Relaxed surfaces of Ti2InN (P63/mmc)

Miller indices refer to the conventional cell with roughly a = 3.1 Å, c = 14.0 Å. A slab's termination, or an adsorbate's site, needn't be the most stable one. Unless it was free, the lattice is the bulk crystal's, which may come from another functional.

A (10-10) slab with CO added as an adsorbate (CIn16N16OTi32), relaxed in RPBE with the first 32 atoms held:
66
Lattice="6.2326 0 0 0 14.1655 0 0 0 26.3948" pbc="T T F"
In 1.558 10.624 6.02
In 4.674 10.624 6.02
Ti 0 8.266 7.225
Ti 3.116 8.266 7.225
Ti 0 12.983 7.225
Ti 3.116 12.983 7.225
N 1.558 7.102 7.876
N 4.674 7.102 7.876
N 1.558 14.146 7.876
N 4.674 14.146 7.876
Ti 0 1.012 8.818
Ti 3.116 1.012 8.818
Ti 0 6.07 8.818
Ti 3.116 6.07 8.818
In 0 10.624 8.879
In 3.116 10.624 8.879
In 1.558 3.541 9.332
In 4.674 3.541 9.332
Ti 1.558 8.241 9.761
Ti 4.674 8.241 9.761
Ti 1.558 13.007 9.761
Ti 4.674 13.007 9.761
N 0 7.102 10.626
N 3.116 7.102 10.626
N 0 14.146 10.626
N 3.116 14.146 10.626
Ti 1.558 1.106 11.487
Ti 4.674 1.106 11.487
Ti 1.558 5.977 11.487
Ti 4.674 5.977 11.487
In 1.558 10.624 11.687
In 4.674 10.624 11.687
In 0.001 3.541 12.215
In 3.119 3.54 12.215
Ti -0.001 8.189 12.409
Ti 3.115 8.187 12.408
Ti 3.118 13.071 12.418
Ti 6.232 13.066 12.417
N 1.558 0.035 13.281
N 4.675 0.041 13.278
N 1.557 7.06 13.269
N 4.671 7.058 13.269
Ti 0.004 1.147 14.14
Ti 3.118 1.151 14.15
Ti 3.113 5.912 14.146
Ti 6.23 5.914 14.139
In 3.116 10.628 14.547
In 0 10.638 14.559
In 1.545 3.501 15.053
In 4.682 3.51 15.065
Ti 1.552 8.115 15.063
Ti 4.671 8.113 15.06
Ti 1.578 13.15 15.076
Ti 4.657 13.168 15.076
N 0.004 14.144 15.908
N 3.116 0.037 16.027
N 3.108 7.1 16.006
N 6.228 7.09 16.002
Ti 1.562 5.936 16.656
Ti 4.653 5.946 16.658
Ti 1.469 1.105 16.871
Ti 4.769 1.148 16.866
In 3.103 3.588 17.865
In 6.188 3.727 17.901
C 6.093 0.974 18.367
O 0.924 0.546 18.864

A (10-10) slab with CO added as an adsorbate (CIn16N16OTi32), relaxed in RPBE with the first 32 atoms held:
66
Lattice="6.2326 0 0 0 14.1655 0 0 0 26.3948" pbc="T T F"
In 1.558 10.624 6.02
In 4.674 10.624 6.02
Ti 0 8.266 7.225
Ti 3.116 8.266 7.225
Ti 0 12.983 7.225
Ti 3.116 12.983 7.225
N 1.558 7.102 7.876
N 4.674 7.102 7.876
N 1.558 14.146 7.876
N 4.674 14.146 7.876
Ti 0 1.012 8.818
Ti 3.116 1.012 8.818
Ti 0 6.07 8.818
Ti 3.116 6.07 8.818
In 0 10.624 8.879
In 3.116 10.624 8.879
In 1.558 3.541 9.332
In 4.674 3.541 9.332
Ti 1.558 8.241 9.761
Ti 4.674 8.241 9.761
Ti 1.558 13.007 9.761
Ti 4.674 13.007 9.761
N 0 7.102 10.626
N 3.116 7.102 10.626
N 0 14.146 10.626
N 3.116 14.146 10.626
Ti 1.558 1.106 11.487
Ti 4.674 1.106 11.487
Ti 1.558 5.977 11.487
Ti 4.674 5.977 11.487
In 1.558 10.624 11.687
In 4.674 10.624 11.687
In 0.002 3.541 12.212
In 3.114 3.541 12.212
Ti -0.001 8.189 12.41
Ti 3.117 8.189 12.41
Ti 0.002 13.063 12.412
Ti 3.114 13.063 12.412
N 1.558 0.033 13.275
N 4.675 0.022 13.271
N 1.558 7.063 13.269
N 4.675 7.062 13.27
Ti 3.122 1.152 14.133
Ti 6.227 1.152 14.133
Ti 0.001 5.921 14.139
Ti 3.116 5.921 14.139
In 0 10.634 14.56
In 3.117 10.634 14.559
In 1.558 3.516 15.043
In 4.675 3.532 15.025
Ti 1.558 8.104 15.073
Ti 4.675 8.106 15.073
Ti 1.559 13.175 15.087
Ti 4.675 13.158 15.081
N 3.125 0.033 16.017
N 6.225 0.033 16.017
N 0 7.08 16.014
N 3.117 7.079 16.014
Ti 4.675 1.167 16.701
Ti 1.558 5.922 16.664
Ti 4.675 5.917 16.663
Ti 1.559 1.161 16.79
In 3.121 3.605 17.87
In 6.229 3.604 17.87
C 1.569 0.932 18.886
O 1.573 0.707 20.032
